Relaxed surfaces of PbSrIn2Ge8N14 (P1)

Miller indices refer to the conventional cell with roughly a = 6.2 Å, b = 6.2 Å, c = 10.1 Å, alpha = 90.0°, beta = 90.0°, gamma = 120.0°. A slab's termination, or an adsorbate's site, needn't be the most stable one. Unless it was free, the lattice is the bulk crystal's, which may come from another functional.

A (001) slab (16 Ge, 4 In, 28 N, 2 Pb and 2 Sr atoms), relaxed in r2SCAN with the first 28 atoms held:
52
Lattice="6.1751 0 0 -3.0823 5.3546 0 0 0 34.775" pbc="T T F"
In 3.056 1.858 11.997
Ge 6.145 0.018 12.714
N 1.544 0.712 13.303
N 4.61 0.824 13.295
N 2.867 3.651 13.3
Pb 0.088 4.01 13.294
Ge 1.591 0.919 15.133
Ge 4.573 1 15.128
Ge 3.018 3.511 15.121
N 3.111 0.028 15.68
N 4.537 2.712 15.749
N 6.147 0.02 15.804
N 1.575 2.607 15.809
In -0.026 3.591 17.037
Ge 6.146 0.038 17.738
N -0.32 1.738 18.303
Sr 3.047 1.832 18.309
N 1.708 4.318 18.309
N -1.486 4.796 18.321
Ge -0.123 1.869 20.124
Ge 1.487 4.365 20.125
Ge -1.486 4.502 20.134
N 1.471 2.603 20.635
N 4.531 2.751 20.645
N 6.129 0.012 20.829
N 0.041 5.273 20.811
In 3.037 1.861 22.035
Ge 6.126 0.022 22.752
Ge -0.003 0.029 7.946
N -0.547 1.686 8.28
N 1.908 4.097 8.278
N -1.383 5.022 8.317
Sr 3.069 1.817 8.448
Ge -0.145 1.869 10.066
Ge 1.523 4.322 10.055
Ge -1.441 4.534 10.079
N 1.453 2.573 10.62
N 4.546 2.794 10.634
N 6.147 0.008 10.825
N 0.105 5.272 10.769
Pb 0.04 4.048 23.101
N 1.536 0.724 23.339
N 4.551 0.776 23.334
N 2.914 3.637 23.324
Ge 1.498 0.879 25.199
Ge 4.579 0.904 25.196
Ge 3.013 3.56 25.164
N 4.484 2.636 25.748
N 3.046 0.067 25.765
N 1.581 2.601 25.792
N 3.036 5.35 25.801
In -0.055 3.54 26.558

A (001) slab (16 Ge, 4 In, 28 N, 2 Pb and 2 Sr atoms), relaxed in r2SCAN with the first 28 atoms held:
52
Lattice="6.1751 0 0 -3.0823 5.3546 0 0 0 34.7591" pbc="T T F"
In -0.007 3.587 12.023
Ge -0.01 0.034 12.724
N -0.301 1.735 13.288
Sr 3.067 1.828 13.295
N 1.727 4.314 13.295
N -1.467 4.792 13.306
Ge -0.104 1.866 15.11
Ge 1.506 4.361 15.111
Ge -1.467 4.498 15.12
N 1.49 2.599 15.621
N 4.55 2.747 15.631
N 6.148 0.009 15.814
N 0.06 5.269 15.796
In 3.056 1.858 17.021
Ge 6.145 0.018 17.738
N 1.544 0.712 18.327
N 4.61 0.824 18.318
N 2.867 3.651 18.323
Pb 0.088 4.01 18.318
Ge 3.018 3.511 20.145
Ge 1.591 0.919 20.156
Ge 4.573 1 20.152
N 3.111 0.028 20.704
N 6.147 0.02 20.828
N 1.575 2.607 20.833
N 4.537 2.712 20.773
In -0.026 3.591 22.061
Ge 6.146 0.038 22.762
Ge 3.059 5.31 7.973
N 4.613 0.836 8.229
N 1.565 0.629 8.284
N 2.724 3.589 8.309
Pb 0.109 4.134 8.276
Ge 1.608 0.894 10.101
Ge 4.602 1.002 10.071
Ge 3.02 3.467 10.106
N 0.067 5.306 10.559
N 4.554 2.69 10.74
N 6.165 0.002 10.819
N 1.629 2.537 10.875
Sr 3.056 1.831 23.179
N -0.272 1.758 23.336
N 1.687 4.331 23.333
N -1.499 4.74 23.33
Ge -0.088 1.822 25.173
Ge 1.548 4.454 25.171
Ge -1.541 4.554 25.171
N 1.449 2.689 25.692
N -1.563 2.791 25.696
N 0.032 5.349 25.702
N 6.145 0.04 25.811
In 3.058 1.826 26.666

A (110) slab (32 Ge, 8 In, 56 N, 4 Pb and 4 Sr atoms), relaxed in r2SCAN with the first 40 atoms held:
104
Lattice="10.0381 0 0 -0.0039 10.7093 0 0 0 28.0094" pbc="T T F"
N 10.016 8.972 12.108
N 5.015 1.703 12.197
Ge 1.798 8.842 12.308
Ge 6.836 1.844 12.351
In 3.712 3.496 12.385
Sr 10.023 3.524 12.388
N 7.394 5.327 12.448
In 8.75 7.119 12.398
N 2.502 10.699 12.389
Ge 4.426 10.69 12.389
N 7.516 10.689 12.397
Ge 9.45 10.672 12.4
N 2.486 5.439 12.47
Pb 5.007 6.699 12.504
N 2.319 2.604 13.875
N 7.461 2.642 13.872
Ge 6.839 4.353 13.908
N 5.005 4.528 13.942
Ge 1.797 6.345 13.916
N 2.306 8.107 13.903
N 10.033 0.558 14.027
Ge 1.808 0.853 14.031
N 7.519 8.101 13.998
Ge 6.842 9.789 14.014
N 5.012 9.995 13.964
N 10.019 6.391 14.134
N 10.012 3.615 15.196
N 5.007 7.055 15.284
Ge 1.794 3.484 15.396
Ge 6.828 7.195 15.439
In 8.746 1.762 15.486
N 2.498 5.341 15.476
Ge 4.422 5.332 15.477
N 7.512 5.332 15.485
Ge 9.446 5.314 15.488
In 3.704 8.848 15.472
Sr 10.015 8.876 15.476
N 7.386 10.678 15.536
N 2.482 0.081 15.558
Pb 5.003 1.341 15.592
N 4.957 10.056 7.834
N 9.967 0.468 7.929
N 2.563 2.524 7.852
N 7.625 8.115 7.897
Ge 1.565 1.022 8.004
Ge 6.667 9.629 8.024
Pb 4.63 1.429 8.868
N 0.008 3.606 9.058
N 5.033 7.023 9.078
Ge 1.878 3.529 9.224
Ge 6.898 7.131 9.24
Sr 9.734 9.015 9.313
N 2.576 0.112 9.367
In 8.828 1.661 9.373
N 2.521 5.298 9.373
N 7.526 5.354 9.377
In 3.854 8.93 9.407
N 7.486 10.625 9.385
Ge 9.315 5.123 9.51
Ge 4.315 5.495 9.52
N 5.048 4.504 10.797
N 0.025 6.127 10.773
N 2.36 7.985 10.752
N 7.44 7.976 10.817
Ge 1.846 0.995 10.852
N 2.253 2.769 10.882
N 7.638 2.76 10.936
Ge 6.884 4.425 10.88
Ge 1.862 6.223 10.879
Ge 6.831 9.698 10.854
N 0.027 1.021 11.079
N 5.027 9.661 11.051
N 2.203 8 16.934
N 7.57 8.01 16.95
N 2.334 2.737 17.039
N 7.367 2.68 17.025
N 5.021 4.643 17.022
Ge 6.873 9.703 17.041
Ge 1.828 0.965 17.06
Ge 6.837 4.43 17.09
N 0.024 5.908 17.075
Ge 1.833 6.216 17.101
N 5.029 9.771 17.131
N 0.002 1.061 17.325
Ge 4.284 0.082 18.381
Ge 9.29 10.539 18.362
In 3.817 3.583 18.484
In 8.822 6.984 18.546
N 2.486 10.645 18.509
N 7.497 10.701 18.513
Ge 6.88 1.776 18.598
N 7.491 5.253 18.613
N 2.569 5.448 18.642
Ge 1.849 8.86 18.562
N 10.009 8.958 18.565
N 4.996 1.663 18.664
Sr 9.75 3.717 18.695
Pb 4.657 6.672 19.031
Ge 6.647 4.212 19.922
N 7.597 2.693 19.989
Ge 1.541 6.438 19.952
N 2.505 7.957 20
N 4.941 4.626 20.124
N 9.946 5.889 20.104
